Relaxed structures from a DFT study of gaseous V(NMe2)4; name: tetrakis(dimethylamido)vanadium

They can include metastable forms and fragments. An ion may have rearranged or come apart. Learned potentials proposed many of the starting structures.

The neutral form of V(NMe2)4 (8 C, 24 H, 4 N and 1 V atoms, doublet), relaxed in ωB97X-D3(BJ):
37
pbc="F F F"
V 0.001 0 0.001
C 1.652 2.299 0.594
N 0.356 1.664 0.733
C -0.412 2.19 1.843
H 2.256 2.212 1.519
H 1.547 3.378 0.368
H 2.219 1.834 -0.226
H -1.364 1.646 1.941
H -0.647 3.263 1.696
H 0.133 2.099 2.803
C 0.064 -1.769 2.287
N 0.717 -1.335 1.068
C 2.128 -1.663 1.038
H -0.99 -1.455 2.289
H 0.548 -1.344 3.188
H 0.091 -2.872 2.386
H 2.286 -2.759 1.058
H 2.592 -1.271 0.12
H 2.67 -1.235 1.904
C 0.714 1.018 -2.611
N 0.763 -0.097 -1.685
C 0.998 -1.366 -2.345
H -0.06 0.873 -3.39
H 0.483 1.95 -2.074
H 1.683 1.153 -3.129
H 0.232 -1.578 -3.117
H 0.976 -2.187 -1.612
H 1.986 -1.381 -2.846
C -2.714 0.837 -0.536
N -1.834 -0.233 -0.113
C -2.428 -1.546 -0.27
H -2.205 1.808 -0.449
H -3.629 0.874 0.088
H -3.037 0.715 -1.589
H -1.708 -2.328 0.013
H -2.743 -1.735 -1.316
H -3.325 -1.659 0.37

The cation of V(NMe2)4 (8 C, 24 H, 4 N and 1 V atoms, charge +1, singlet), relaxed in ωB97X-D3(BJ):
37
pbc="F F F"
V 0 -0.003 -0.008
C 2.273 0.686 1.442
N 0.902 1.069 1.112
C 0.501 2.353 1.668
H 2.39 0.601 2.535
H 2.988 1.442 1.075
H 2.527 -0.287 0.995
H -0.54 2.579 1.408
H 0.597 2.337 2.767
H 1.145 3.16 1.278
C -2.563 1.079 0.153
N -1.381 0.917 -0.691
C -1.55 1.438 -2.04
H -2.804 2.149 0.267
H -2.39 0.66 1.156
H -3.435 0.574 -0.296
H -2.373 0.913 -2.556
H -1.796 2.513 -2.004
H -0.631 1.307 -2.625
C 1.275 -1.924 -1.837
N 1.053 -0.574 -1.342
C 1.917 0.432 -1.956
H 2.311 -2.245 -1.632
H 0.589 -2.63 -1.354
H 1.114 -1.961 -2.927
H 1.722 1.43 -1.533
H 2.98 0.184 -1.793
H 1.734 0.48 -3.042
C -0.225 -1.852 2.272
N -0.569 -1.422 0.925
C -1.627 -2.213 0.3
H 0.586 -1.236 2.677
H 0.099 -2.906 2.263
H -1.101 -1.768 2.939
H -1.854 -1.838 -0.71
H -2.55 -2.177 0.904
H -1.312 -3.266 0.21

The anion of V(NMe2)4 (8 C, 24 H, 4 N and 1 V atoms, charge -1, triplet), relaxed in ωB97X-D3(BJ):
37
pbc="F F F"
V -0.001 0.001 0.001
C 1.893 2.22 0.488
N 1.071 1.215 1.114
C 0.549 1.683 2.373
H 2.798 2.464 1.093
H 1.357 3.188 0.33
H 2.237 1.874 -0.501
H -0.125 0.929 2.812
H 1.356 1.888 3.116
H -0.033 2.632 2.28
C -2.768 1.032 -0.187
N -1.585 0.693 -0.936
C -1.42 1.566 -2.07
H -2.776 2.095 0.16
H -2.85 0.397 0.71
H -3.7 0.896 -0.784
H -2.254 1.469 -2.805
H -1.381 2.647 -1.788
H -0.481 1.335 -2.6
C 0.706 -1.332 -2.543
N 1.218 -0.57 -1.432
C 2.566 -0.962 -1.111
H 0.738 -2.435 -2.369
H -0.345 -1.064 -2.741
H 1.283 -1.151 -3.481
H 2.924 -0.415 -0.223
H 2.663 -2.053 -0.887
H 3.278 -0.754 -1.945
C 0.165 -1.92 2.243
N -0.708 -1.335 1.258
C -1.693 -2.286 0.808
H 0.95 -1.204 2.535
H 0.68 -2.843 1.879
H -0.381 -2.218 3.17
H -2.317 -1.847 0.012
H -2.375 -2.61 1.63
H -1.242 -3.221 0.395
